Relaxed structures from a DFT study of these cases:
- WOCl4 adsorbed on amorphous Si3N4 with 4.3 NH2 and 4.3 NH per nm²
- the reaction N-H* + WOCl4 → N-WCl4(OH)* on amorphous Si3N4 with 4.3 NH2 and 4.3 NH per nm²
- the reaction N-H* + WOCl4 → N-WOCl3* + HCl on amorphous Si3N4 with 4.3 NH2 and 4.3 NH per nm²

They can include metastable forms and reference structures, such as a clean host or a free molecule. Learned potentials proposed many of the starting structures, and made any amorphous part.

A slab (Cl4H28N46OSi31W), relaxed in r2SCAN+rVV10 with the first 39 atoms held:
111
Lattice="10.7284 0 0 0.5929 10.8538 0 0 0 27.5" pbc="T T F"
H 2.188 4.547 6
H 5.754 2.33 6.18
H 10.494 4.26 6.169
H 3.997 7.335 6.398
H 6.981 8.052 6.418
H 3.483 2.948 6.589
H 6.258 10.457 6.727
H 5.228 4.858 6.786
Si 1.007 4.578 6.898
H 1.956 8.568 7.009
H 10.335 1.802 7.178
N 3.734 6.919 7.282
Si 5.192 1.868 7.478
N 3.711 2.662 7.536
N 8.811 6.255 7.483
H 2.967 10.382 7.474
N 5.474 0.144 7.553
H 8.732 0.884 7.606
H 11.187 8.916 7.608
N 0.959 6.191 7.706
Si 7.428 7.49 7.714
N 8.138 0.096 7.828
Si 4.791 5.75 7.882
Si 2.231 7.385 7.867
N 10.335 8.554 8.019
N 1.193 3.546 8.276
Si 10.277 6.88 8.401
N 3.258 10.443 8.433
Si 10.619 2.415 8.501
N 6.178 6.616 8.522
Si 6.696 0.455 8.708
N 6.376 2.136 8.84
Si 2.89 3.427 8.774
Si 9.291 9.658 8.783
Si 8.696 4.95 8.914
N 7.897 8.588 8.904
N 9.094 3.269 8.985
N 3.942 4.813 9.137
N 2.371 7.853 9.543
N 0.549 1.135 9.547
Si 2.272 0.797 9.611
Si 3.489 9.26 9.63
Si 7.501 3.035 9.815
N 9.793 5.962 9.793
N 7.272 4.74 9.888
N 3.079 2.268 10.001
N 4.985 8.631 10.006
Si 6.645 8.915 10.05
Si 6.421 6.203 10.219
N 7.105 10.535 10.344
N 9.646 10.539 10.311
Si 3.908 5.101 10.823
N 3.435 10.565 10.801
Si 10.547 0.247 10.877
Si 1.951 7.067 11.114
N 7.052 7.583 11.098
N 5.002 6.29 11.232
N 2.283 5.339 11.296
N 7.815 2.457 11.43
Si 9.996 5.759 11.459
Si 8.426 10.364 11.515
Si 3.644 2.467 11.627
N 4.642 3.805 11.62
Si 4.696 7.944 11.623
N 0.972 9.662 11.587
N 11.087 7.054 11.766
N 10.474 4.12 11.852
N 3.03 7.99 12.144
N 4.738 1.281 12.22
N 10.526 1.341 12.242
Si 9.462 2.721 12.205
Si 4.385 10.704 12.259
Si 1.416 4.266 12.426
Si 10.627 8.589 12.422
N 8.952 8.899 12.367
Si 6.424 1.797 12.484
N 8.675 6.029 12.529
N 2.224 2.725 12.592
H 4.878 4.122 12.558
Si 7.899 7.549 12.572
N 5.275 9.281 12.58
Si 2.142 9.36 12.834
N 7.366 0.434 12.905
Si 1.32 1.392 13.236
N 2.949 10.821 13.3
H 8.75 5.582 13.438
H 6.934 3.818 13.501
H 5.681 9.083 13.492
N 6.346 3.02 13.728
H 7.775 10.713 13.717
N 0.849 8.837 13.867
N 9.145 2.791 13.996
N 1.247 4.84 14.03
N 7.068 7.712 14.065
H 0.647 5.638 14.187
H 8.521 2.028 14.276
H 10.081 2.549 14.466
H 8.77 3.637 14.466
H 6.663 6.875 14.475
H 2.098 4.947 14.569
H 0.944 8.193 14.639
N 0.793 1.777 14.842
Cl 4.472 5.151 14.781
H 7.593 8.184 14.791
O 4.318 2.079 15.255
H 1.438 2.376 15.345
H 0.597 0.961 15.411
W 5.588 3.161 15.525
Cl 7.644 4.847 15.723
Cl 7.069 1.547 16.361
Cl 5.119 3.877 17.67

A slab (Cl4H28N46OSi31W), relaxed in r2SCAN+rVV10 with the first 39 atoms held:
111
Lattice="10.7284 0 0 0.5929 10.8538 0 0 0 27.5" pbc="T T F"
H 2.188 4.547 6
H 5.754 2.33 6.18
H 10.494 4.26 6.169
H 3.997 7.335 6.398
H 6.981 8.052 6.418
H 3.483 2.948 6.589
H 6.258 10.457 6.727
H 5.228 4.858 6.786
Si 1.007 4.578 6.898
H 1.956 8.568 7.009
H 10.335 1.802 7.178
N 3.734 6.919 7.282
Si 5.192 1.868 7.478
N 3.711 2.662 7.536
N 8.811 6.255 7.483
H 2.967 10.382 7.474
N 5.474 0.144 7.553
H 8.732 0.884 7.606
H 11.187 8.916 7.608
N 0.959 6.191 7.706
Si 7.428 7.49 7.714
N 8.138 0.096 7.828
Si 4.791 5.75 7.882
Si 2.231 7.385 7.867
N 10.335 8.554 8.019
N 1.193 3.546 8.276
Si 10.277 6.88 8.401
N 3.258 10.443 8.433
Si 10.619 2.415 8.501
N 6.178 6.616 8.522
Si 6.696 0.455 8.708
N 6.376 2.136 8.84
Si 2.89 3.427 8.774
Si 9.291 9.658 8.783
Si 8.696 4.95 8.914
N 7.897 8.588 8.904
N 9.094 3.269 8.985
N 3.942 4.813 9.137
N 2.371 7.853 9.543
Si 2.259 0.794 9.616
N 0.538 1.135 9.553
Si 3.487 9.264 9.631
Si 7.495 3.031 9.839
N 9.813 5.951 9.791
N 7.274 4.743 9.889
N 3.068 2.265 10.002
N 4.978 8.629 10.004
Si 6.637 8.916 10.041
Si 6.425 6.204 10.214
N 7.096 10.531 10.339
N 9.638 10.521 10.314
Si 3.935 5.096 10.821
N 3.426 10.562 10.807
Si 10.52 0.27 10.889
Si 1.965 7.088 11.104
N 7.039 7.587 11.094
N 5.011 6.292 11.233
N 2.317 5.36 11.304
N 7.793 2.469 11.458
Si 10.04 5.757 11.46
Si 8.414 10.337 11.508
Si 3.667 2.446 11.619
N 4.654 3.785 11.581
Si 4.696 7.947 11.622
N 0.965 9.68 11.59
N 0.386 7.061 11.773
N 10.554 4.14 11.897
N 3.026 8.005 12.144
N 4.742 1.265 12.237
N 10.485 1.369 12.247
Si 9.424 2.771 12.294
Si 4.375 10.707 12.266
Si 1.492 4.252 12.37
Si 10.618 8.595 12.412
N 8.941 8.86 12.366
Si 6.452 1.78 12.545
H 5.052 4.045 12.478
N 8.729 6.027 12.517
N 2.234 2.71 12.596
Si 7.901 7.503 12.552
N 5.261 9.279 12.589
Si 2.13 9.381 12.845
N 7.383 0.391 12.89
Si 1.26 1.401 13.232
H 8.59 5.321 13.234
N 2.936 10.844 13.312
H 5.728 9.113 13.476
H 7.867 10.689 13.726
N 6.211 2.833 13.856
N 8.977 3.222 13.904
H 1.254 6.011 13.906
N 0.814 8.867 13.859
N 1.595 5.052 14.034
N 6.993 7.602 14.023
H 6.81 3.605 14.094
O 4.329 5.368 14.084
H 6.296 6.882 14.184
H 8.369 2.568 14.385
H 5.346 2.809 14.373
H 9.812 3.303 14.478
H 0.912 4.61 14.652
H 0.851 8.33 14.711
N 0.659 1.808 14.793
H 7.544 7.706 14.866
H 10.567 1.268 15.044
W 3.365 5.316 15.488
Cl 3.111 7.603 15.54
H 1.321 1.765 15.556
Cl 3.411 3.009 15.676
Cl 1.467 5.252 16.992
Cl 4.968 5.443 17.109

A slab (Cl4H28N46OSi31W), relaxed in r2SCAN+rVV10 with the first 39 atoms held:
111
Lattice="10.7284 0 0 0.5929 10.8538 0 0 0 27.5" pbc="T T F"
H 2.188 4.547 6
H 5.754 2.33 6.18
H 10.494 4.26 6.169
H 3.997 7.335 6.398
H 6.981 8.052 6.418
H 3.483 2.948 6.589
H 6.258 10.457 6.727
H 5.228 4.858 6.786
Si 1.007 4.578 6.898
H 1.956 8.568 7.009
H 10.335 1.802 7.178
N 3.734 6.919 7.282
Si 5.192 1.868 7.478
N 3.711 2.662 7.536
N 8.811 6.255 7.483
H 2.967 10.382 7.474
N 5.474 0.144 7.553
H 8.732 0.884 7.606
H 11.187 8.916 7.608
N 0.959 6.191 7.706
Si 7.428 7.49 7.714
N 8.138 0.096 7.828
Si 4.791 5.75 7.882
Si 2.231 7.385 7.867
N 10.335 8.554 8.019
N 1.193 3.546 8.276
Si 10.277 6.88 8.401
N 3.258 10.443 8.433
Si 10.619 2.415 8.501
N 6.178 6.616 8.522
Si 6.696 0.455 8.708
N 6.376 2.136 8.84
Si 2.89 3.427 8.774
Si 9.291 9.658 8.783
Si 8.696 4.95 8.914
N 7.897 8.588 8.904
N 9.094 3.269 8.985
N 3.942 4.813 9.137
N 2.371 7.853 9.543
Si 2.26 0.797 9.616
N 0.539 1.134 9.559
Si 3.477 9.261 9.632
Si 7.495 3.029 9.836
N 9.804 5.956 9.785
N 7.268 4.741 9.878
N 3.08 2.259 9.993
N 4.979 8.627 9.998
Si 6.645 8.915 10.044
Si 6.427 6.198 10.221
N 7.103 10.529 10.344
N 9.647 10.51 10.315
Si 3.915 5.098 10.824
N 3.421 10.559 10.816
Si 10.524 0.265 10.899
Si 1.957 7.07 11.102
N 7.045 7.585 11.093
N 5.011 6.286 11.242
N 2.29 5.351 11.262
Si 10.042 5.739 11.45
N 7.785 2.468 11.454
Si 8.425 10.338 11.512
Si 3.656 2.448 11.619
N 4.631 3.795 11.596
Si 4.693 7.939 11.619
N 0.97 9.686 11.622
N 10.539 4.114 11.838
N 11.102 7.062 11.752
N 3.03 7.994 12.14
N 4.746 1.267 12.229
N 10.475 1.355 12.262
Si 9.432 2.779 12.276
Si 4.384 10.708 12.267
Si 1.477 4.265 12.404
Si 10.631 8.58 12.427
N 8.952 8.864 12.381
Si 6.452 1.782 12.543
H 5.072 4.015 12.485
N 8.715 6.007 12.494
Si 7.922 7.499 12.545
N 2.226 2.69 12.573
N 5.269 9.274 12.568
N 7.396 0.4 12.891
Si 2.143 9.361 12.857
Si 1.259 1.413 13.226
H 8.605 5.328 13.241
H 5.767 9.109 13.436
N 2.954 10.828 13.354
H 7.889 10.695 13.724
N 6.174 2.88 13.824
N 8.986 3.214 13.9
N 1.653 4.996 13.946
N 0.85 8.811 13.878
H 1.431 5.976 14.046
N 7.036 7.603 14.024
H 6.909 3.463 14.194
H 6.466 6.819 14.314
H 8.542 2.457 14.41
H 9.834 3.435 14.414
H 5.412 2.712 14.462
H 0.932 8.188 14.667
N 0.727 1.899 14.786
H 1.4 4.467 14.768
H 7.522 7.981 14.824
H 10.699 1.339 15.159
H 1.458 1.943 15.485
Cl 3.861 8.211 15.556
Cl 6.057 10.534 15.562
W 4.042 10.221 16.643
Cl 3.398 1.68 16.81
Cl 1.775 10.221 16.938
O 4.575 9.762 18.158

A slab (Cl4H28N46OSi31W), relaxed in r2SCAN+rVV10 with the first 39 atoms held:
111
Lattice="10.7284 0 0 0.5929 10.8538 0 0 0 27.5" pbc="T T F"
H 2.188 4.547 6
H 5.754 2.33 6.18
H 10.494 4.26 6.169
H 3.997 7.335 6.398
H 6.981 8.052 6.418
H 3.483 2.948 6.589
H 6.258 10.457 6.727
H 5.228 4.858 6.786
Si 1.007 4.578 6.898
H 1.956 8.568 7.009
H 10.335 1.802 7.178
N 3.734 6.919 7.282
Si 5.192 1.868 7.478
N 3.711 2.662 7.536
N 8.811 6.255 7.483
H 2.967 10.382 7.474
N 5.474 0.144 7.553
H 8.732 0.884 7.606
H 11.187 8.916 7.608
N 0.959 6.191 7.706
Si 7.428 7.49 7.714
N 8.138 0.096 7.828
Si 4.791 5.75 7.882
Si 2.231 7.385 7.867
N 10.335 8.554 8.019
N 1.193 3.546 8.276
Si 10.277 6.88 8.401
N 3.258 10.443 8.433
Si 10.619 2.415 8.501
N 6.178 6.616 8.522
Si 6.696 0.455 8.708
N 6.376 2.136 8.84
Si 2.89 3.427 8.774
Si 9.291 9.658 8.783
Si 8.696 4.95 8.914
N 7.897 8.588 8.904
N 9.094 3.269 8.985
N 3.942 4.813 9.137
N 2.371 7.853 9.543
Si 2.25 0.791 9.618
N 0.528 1.132 9.571
Si 3.485 9.261 9.628
Si 7.494 3.032 9.84
N 9.806 5.948 9.784
N 7.272 4.743 9.886
N 3.076 2.252 9.986
N 4.98 8.634 9.998
Si 6.64 8.923 10.038
Si 6.432 6.206 10.218
N 7.109 10.533 10.346
N 9.653 10.488 10.332
Si 3.929 5.099 10.82
N 3.397 10.55 10.815
Si 10.513 0.279 10.924
Si 1.96 7.065 11.088
N 7.039 7.604 11.103
N 5.018 6.289 11.248
N 2.305 5.35 11.273
N 7.779 2.468 11.461
Si 10.025 5.753 11.453
Si 8.422 10.325 11.527
Si 3.653 2.453 11.606
N 4.643 3.791 11.582
Si 4.709 7.951 11.612
N 11.091 7.085 11.696
N 0.927 9.718 11.733
N 10.519 4.133 11.876
N 3.032 7.99 12.129
N 4.727 1.268 12.229
N 10.471 1.379 12.278
Si 9.415 2.786 12.299
Si 4.357 10.713 12.271
Si 1.457 4.28 12.395
Si 10.624 8.549 12.442
N 8.955 8.86 12.428
Si 6.436 1.775 12.538
H 5.107 3.996 12.464
N 8.696 6.017 12.494
N 2.227 2.712 12.554
Si 7.898 7.507 12.568
N 5.237 9.286 12.594
N 7.359 0.384 12.892
Si 2.167 9.349 12.857
Si 1.266 1.438 13.228
H 8.636 5.37 13.273
N 2.915 10.841 13.327
H 5.747 9.12 13.457
N 6.165 2.88 13.818
H 7.91 10.716 13.755
N 8.97 3.183 13.931
N 1.498 5.149 13.887
N 0.97 8.526 13.939
H 1.244 7.537 14.011
N 6.97 7.622 14.021
H 6.917 3.436 14.197
H 2.411 5.493 14.157
H 6.346 6.852 14.231
H 8.544 2.404 14.423
H 5.413 2.703 14.464
H 9.814 3.401 14.452
H 1.071 4.718 14.697
N 0.806 1.994 14.793
H 7.519 7.824 14.848
H 0.105 1.438 15.271
H 1.59 2.116 15.421
Cl 9.799 10.353 15.568
Cl 9.762 7.004 15.702
W 0.538 8.69 16.294
Cl 2.17 7.045 16.48
Cl 2.235 10.217 16.458
O 10.759 8.732 17.899

A slab (Cl4H28N46OSi31W), relaxed in r2SCAN+rVV10 with the first 39 atoms held:
111
Lattice="10.7284 0 0 0.5929 10.8538 0 0 0 27.5" pbc="T T F"
H 2.188 4.547 6
H 5.754 2.33 6.18
H 10.494 4.26 6.169
H 3.997 7.335 6.398
H 6.981 8.052 6.418
H 3.483 2.948 6.589
H 6.258 10.457 6.727
H 5.228 4.858 6.786
Si 1.007 4.578 6.898
H 1.956 8.568 7.009
H 10.335 1.802 7.178
N 3.734 6.919 7.282
Si 5.192 1.868 7.478
N 3.711 2.662 7.536
N 8.811 6.255 7.483
H 2.967 10.382 7.474
N 5.474 0.144 7.553
H 8.732 0.884 7.606
H 11.187 8.916 7.608
N 0.959 6.191 7.706
Si 7.428 7.49 7.714
N 8.138 0.096 7.828
Si 4.791 5.75 7.882
Si 2.231 7.385 7.867
N 10.335 8.554 8.019
N 1.193 3.546 8.276
Si 10.277 6.88 8.401
N 3.258 10.443 8.433
Si 10.619 2.415 8.501
N 6.178 6.616 8.522
Si 6.696 0.455 8.708
N 6.376 2.136 8.84
Si 2.89 3.427 8.774
Si 9.291 9.658 8.783
Si 8.696 4.95 8.914
N 7.897 8.588 8.904
N 9.094 3.269 8.985
N 3.942 4.813 9.137
N 2.371 7.853 9.543
Si 2.266 0.798 9.616
N 0.544 1.137 9.561
Si 3.481 9.255 9.625
Si 7.496 3.027 9.84
N 9.793 5.97 9.783
N 7.269 4.741 9.882
N 3.077 2.264 10.004
N 4.984 8.625 9.993
Si 6.647 8.919 10.045
Si 6.426 6.199 10.225
N 7.104 10.532 10.344
N 9.647 10.528 10.31
Si 3.916 5.093 10.826
N 3.449 10.553 10.801
Si 10.526 0.271 10.899
Si 1.966 7.064 11.103
N 7.032 7.592 11.105
N 5.007 6.287 11.233
N 2.292 5.343 11.271
Si 10.036 5.742 11.442
N 7.788 2.46 11.457
Si 8.431 10.345 11.511
Si 3.65 2.453 11.637
N 4.632 3.795 11.607
Si 4.704 7.939 11.626
N 0.974 9.683 11.602
N 10.525 4.105 11.776
N 11.112 7.052 11.752
N 3.036 7.995 12.136
N 4.744 1.271 12.245
N 10.478 1.356 12.27
Si 9.437 2.781 12.274
Si 4.389 10.706 12.269
Si 1.441 4.257 12.388
Si 10.645 8.576 12.414
N 8.973 8.867 12.351
H 5.083 4.024 12.49
N 8.722 6.021 12.499
Si 7.935 7.516 12.542
Si 6.455 1.781 12.55
N 2.218 2.702 12.596
N 5.263 9.274 12.589
Si 2.147 9.366 12.839
N 7.383 0.388 12.898
Si 1.262 1.397 13.24
H 8.602 5.34 13.242
N 2.946 10.833 13.298
H 5.82 9.123 13.426
H 7.872 10.679 13.73
N 6.207 2.884 13.827
N 9.039 3.256 13.894
N 0.861 8.814 13.868
N 1.379 4.95 13.954
N 7.071 7.686 14.029
H 1.427 5.948 14.084
H 6.954 3.464 14.178
H 6.397 6.964 14.247
H 9.873 3.61 14.358
H 8.663 2.518 14.478
H 5.448 2.75 14.477
O 4.422 6.008 14.531
H 0.95 8.175 14.644
H 1.744 4.439 14.741
N 0.772 1.783 14.841
H 7.654 7.835 14.843
H 10.717 1.241 15.183
H 1.517 1.728 15.524
W 4.391 5.782 16.192
Cl 3.68 3.593 16.449
Cl 6.501 4.99 16.66
Cl 2.283 6.414 16.857
Cl 5.112 7.8 17.008

A slab (Cl4H28N46OSi31W), relaxed in r2SCAN+rVV10 with the first 39 atoms held:
111
Lattice="10.7284 0 0 0.5929 10.8538 0 0 0 27.5" pbc="T T F"
H 2.188 4.547 6
H 5.754 2.33 6.18
H 10.494 4.26 6.169
H 3.997 7.335 6.398
H 6.981 8.052 6.418
H 3.483 2.948 6.589
H 6.258 10.457 6.727
H 5.228 4.858 6.786
Si 1.007 4.578 6.898
H 1.956 8.568 7.009
H 10.335 1.802 7.178
N 3.734 6.919 7.282
Si 5.192 1.868 7.478
N 3.711 2.662 7.536
N 8.811 6.255 7.483
H 2.967 10.382 7.474
N 5.474 0.144 7.553
H 8.732 0.884 7.606
H 11.187 8.916 7.608
N 0.959 6.191 7.706
Si 7.428 7.49 7.714
N 8.138 0.096 7.828
Si 4.791 5.75 7.882
Si 2.231 7.385 7.867
N 10.335 8.554 8.019
N 1.193 3.546 8.276
Si 10.277 6.88 8.401
N 3.258 10.443 8.433
Si 10.619 2.415 8.501
N 6.178 6.616 8.522
Si 6.696 0.455 8.708
N 6.376 2.136 8.84
Si 2.89 3.427 8.774
Si 9.291 9.658 8.783
Si 8.696 4.95 8.914
N 7.897 8.588 8.904
N 9.094 3.269 8.985
N 3.942 4.813 9.137
N 2.371 7.853 9.543
Si 2.266 0.795 9.615
N 0.546 1.14 9.551
Si 3.491 9.263 9.629
Si 7.493 3.032 9.843
N 9.808 5.955 9.791
N 7.275 4.744 9.891
N 3.072 2.267 10.004
N 4.982 8.623 9.998
Si 6.639 8.919 10.043
Si 6.428 6.206 10.217
N 7.1 10.534 10.339
N 9.642 10.54 10.304
Si 3.933 5.094 10.822
N 3.44 10.562 10.8
Si 10.527 0.272 10.882
Si 1.966 7.087 11.103
N 7.034 7.594 11.109
N 5.012 6.289 11.236
N 2.317 5.355 11.317
N 7.781 2.476 11.47
Si 10.03 5.76 11.458
Si 8.424 10.349 11.501
Si 3.662 2.448 11.624
N 4.651 3.787 11.591
Si 4.705 7.947 11.62
N 0.978 9.682 11.572
N 0.387 7.058 11.767
N 10.53 4.133 11.88
N 3.032 8.004 12.139
N 4.741 1.267 12.235
N 10.485 1.365 12.246
Si 9.415 2.762 12.299
N 8.968 8.874 12.337
Si 4.382 10.705 12.262
Si 1.463 4.245 12.364
Si 10.64 8.599 12.408
H 5.063 4.038 12.484
N 8.717 6.032 12.517
Si 6.443 1.777 12.557
N 2.224 2.717 12.591
Si 7.926 7.53 12.554
N 5.263 9.278 12.589
Si 2.139 9.384 12.833
N 7.38 0.389 12.889
Si 1.266 1.394 13.225
H 8.6 5.342 13.254
N 2.945 10.845 13.296
H 5.783 9.126 13.449
H 7.878 10.687 13.727
H 1.52 6.085 13.834
N 6.179 2.808 13.89
N 8.996 3.192 13.925
N 0.84 8.861 13.85
N 1.453 5.082 14.029
N 7.115 7.737 14.066
H 6.772 3.574 14.161
H 8.36 2.548 14.383
H 5.294 2.787 14.374
H 0.515 4.97 14.414
Cl 4.362 5.745 14.398
H 6.486 7.023 14.41
H 9.844 3.174 14.492
H 0.93 8.285 14.676
N 0.702 1.777 14.799
H 7.721 8.031 14.821
H 10.686 1.165 15.112
O 3.197 3.215 15.335
H 1.424 1.796 15.509
W 2.806 4.796 15.829
Cl 2.142 7.108 16.3
Cl 0.87 4.216 16.92
Cl 4.138 4.853 17.666

A slab (H28N46Si31), relaxed in r2SCAN+rVV10 with the first 39 atoms held:
105
Lattice="10.7284 0 0 0.5929 10.8538 0 0 0 27.5" pbc="T T F"
H 2.188 4.547 6
H 5.754 2.33 6.18
H 10.494 4.261 6.169
H 3.997 7.335 6.398
H 6.981 8.052 6.417
H 3.483 2.948 6.589
H 6.258 10.457 6.727
H 5.228 4.859 6.786
Si 1.007 4.577 6.898
H 1.956 8.568 7.009
H 10.335 1.802 7.178
N 3.734 6.919 7.282
Si 5.192 1.868 7.478
N 3.711 2.662 7.536
N 8.811 6.255 7.483
H 2.967 10.382 7.474
N 5.474 0.144 7.553
H 8.732 0.884 7.605
H 11.187 8.916 7.608
N 0.959 6.191 7.706
Si 7.428 7.49 7.714
N 8.138 0.096 7.828
Si 4.791 5.75 7.882
Si 2.231 7.385 7.867
N 10.335 8.554 8.019
N 1.193 3.546 8.275
Si 10.277 6.88 8.401
N 3.258 10.443 8.433
Si 10.619 2.415 8.501
N 6.178 6.616 8.522
Si 6.697 0.455 8.707
N 6.376 2.136 8.839
Si 2.889 3.427 8.774
Si 9.291 9.658 8.783
Si 8.696 4.95 8.914
N 7.897 8.588 8.904
N 9.094 3.269 8.985
N 3.942 4.813 9.137
N 2.371 7.853 9.543
Si 2.26 0.795 9.617
N 0.538 1.135 9.56
Si 3.486 9.261 9.628
Si 7.498 3.029 9.837
N 9.8 5.964 9.785
N 7.273 4.739 9.89
N 3.071 2.263 10.003
N 4.979 8.624 9.999
Si 6.639 8.916 10.039
Si 6.425 6.198 10.215
N 7.101 10.531 10.344
N 9.645 10.518 10.316
Si 3.917 5.096 10.824
N 3.428 10.558 10.807
Si 10.524 0.267 10.898
Si 1.962 7.068 11.099
N 7.037 7.588 11.096
N 5.013 6.282 11.248
N 2.292 5.345 11.271
Si 10.038 5.743 11.445
N 7.79 2.458 11.457
Si 8.424 10.338 11.511
Si 3.646 2.449 11.63
N 4.624 3.793 11.603
Si 4.702 7.942 11.614
N 0.965 9.683 11.614
N 10.53 4.11 11.806
N 11.108 7.055 11.755
N 3.034 7.987 12.146
N 4.74 1.271 12.245
N 10.479 1.356 12.268
Si 9.44 2.778 12.272
Si 4.381 10.704 12.26
Si 1.453 4.261 12.395
Si 10.636 8.574 12.422
N 8.957 8.863 12.376
Si 6.452 1.777 12.538
H 5.094 4.014 12.475
N 8.721 6.016 12.501
Si 7.921 7.505 12.539
N 2.218 2.696 12.599
N 5.266 9.276 12.583
Si 2.145 9.364 12.841
N 7.385 0.391 12.9
Si 1.264 1.387 13.235
H 8.611 5.338 13.246
N 2.95 10.826 13.315
H 5.757 9.113 13.456
H 7.84 10.667 13.716
N 6.207 2.887 13.818
N 9.037 3.225 13.906
N 0.86 8.806 13.876
N 1.441 4.98 13.964
H 1.656 5.962 14.037
N 7.038 7.627 14.034
H 6.97 3.44 14.178
H 6.419 6.855 14.252
H 9.87 3.57 14.377
H 8.67 2.463 14.463
H 5.444 2.747 14.46
H 0.951 8.125 14.616
H 1.838 4.449 14.723
N 0.77 1.755 14.849
H 7.631 7.792 14.838
H 10.657 1.27 15.13
H 1.488 1.541 15.53

A slab (Cl3H27N46OSi31W), relaxed in r2SCAN+rVV10 with the first 39 atoms held:
109
Lattice="10.7284 0 0 0.5929 10.8538 0 0 0 27.5" pbc="T T F"
H 2.188 4.547 6
H 5.754 2.33 6.18
H 10.494 4.261 6.169
H 3.997 7.335 6.398
H 6.981 8.052 6.417
H 3.483 2.948 6.589
H 6.258 10.457 6.727
H 5.228 4.859 6.786
Si 1.007 4.577 6.898
H 1.956 8.568 7.009
H 10.335 1.802 7.178
N 3.734 6.919 7.282
Si 5.192 1.868 7.478
N 3.711 2.662 7.536
N 8.811 6.255 7.483
H 2.967 10.382 7.474
N 5.474 0.144 7.553
H 8.732 0.884 7.605
H 11.187 8.916 7.608
N 0.959 6.191 7.706
Si 7.428 7.49 7.714
N 8.138 0.096 7.828
Si 4.791 5.75 7.882
Si 2.231 7.385 7.867
N 10.335 8.554 8.019
N 1.193 3.546 8.275
Si 10.277 6.88 8.401
N 3.258 10.443 8.433
Si 10.619 2.415 8.501
N 6.178 6.616 8.522
Si 6.697 0.455 8.707
N 6.376 2.136 8.839
Si 2.889 3.427 8.774
Si 9.291 9.658 8.783
Si 8.696 4.95 8.914
N 7.897 8.588 8.904
N 9.094 3.269 8.985
N 3.942 4.813 9.137
N 2.371 7.853 9.543
Si 2.257 0.792 9.618
N 0.533 1.133 9.564
Si 3.486 9.258 9.624
Si 7.494 3.03 9.842
N 9.807 5.966 9.792
N 7.272 4.741 9.883
N 3.078 2.254 9.99
N 4.979 8.628 9.991
Si 6.637 8.922 10.034
Si 6.426 6.2 10.218
N 7.1 10.533 10.345
N 9.641 10.504 10.325
Si 3.914 5.097 10.822
N 3.414 10.548 10.811
Si 10.51 0.28 10.901
Si 1.963 7.054 11.094
N 7.022 7.604 11.103
N 2.281 5.341 11.247
N 5.011 6.282 11.242
N 7.783 2.461 11.461
Si 10.025 5.735 11.458
Si 8.412 10.337 11.521
Si 3.649 2.447 11.618
N 4.622 3.794 11.599
Si 4.717 7.943 11.608
N 0.947 9.683 11.629
N 10.53 4.117 11.847
N 11.108 7.055 11.785
N 3.035 7.985 12.124
N 4.739 1.27 12.234
N 10.462 1.354 12.273
Si 9.425 2.783 12.293
Si 4.382 10.71 12.262
Si 1.475 4.259 12.405
Si 10.619 8.572 12.404
N 8.954 8.857 12.399
H 5.07 4.015 12.484
N 8.668 5.994 12.46
Si 6.447 1.781 12.551
N 2.215 2.681 12.562
Si 7.897 7.497 12.556
N 5.247 9.278 12.59
Si 2.183 9.366 12.782
N 7.37 0.385 12.902
Si 1.253 1.408 13.23
H 8.613 5.359 13.251
N 2.923 10.831 13.296
H 5.768 9.115 13.448
N 6.184 2.881 13.827
H 7.892 10.7 13.754
N 8.999 3.214 13.917
N 1.68 4.973 13.943
N 0.915 8.729 13.908
N 6.987 7.63 14.018
H 1.34 5.912 14.085
H 6.921 3.469 14.185
H 6.304 6.905 14.205
H 9.822 3.527 14.423
H 8.585 2.467 14.464
H 5.402 2.76 14.45
N 0.776 1.855 14.819
H 1.478 4.406 14.755
H 7.567 7.736 14.843
H 10.697 1.367 15.188
Cl 9.902 6.77 15.409
H 1.518 1.768 15.503
W 0.661 8.567 15.762
O 10.152 9.631 16.222
Cl 2.488 9.862 16.268
Cl 1.571 7.1 17.338
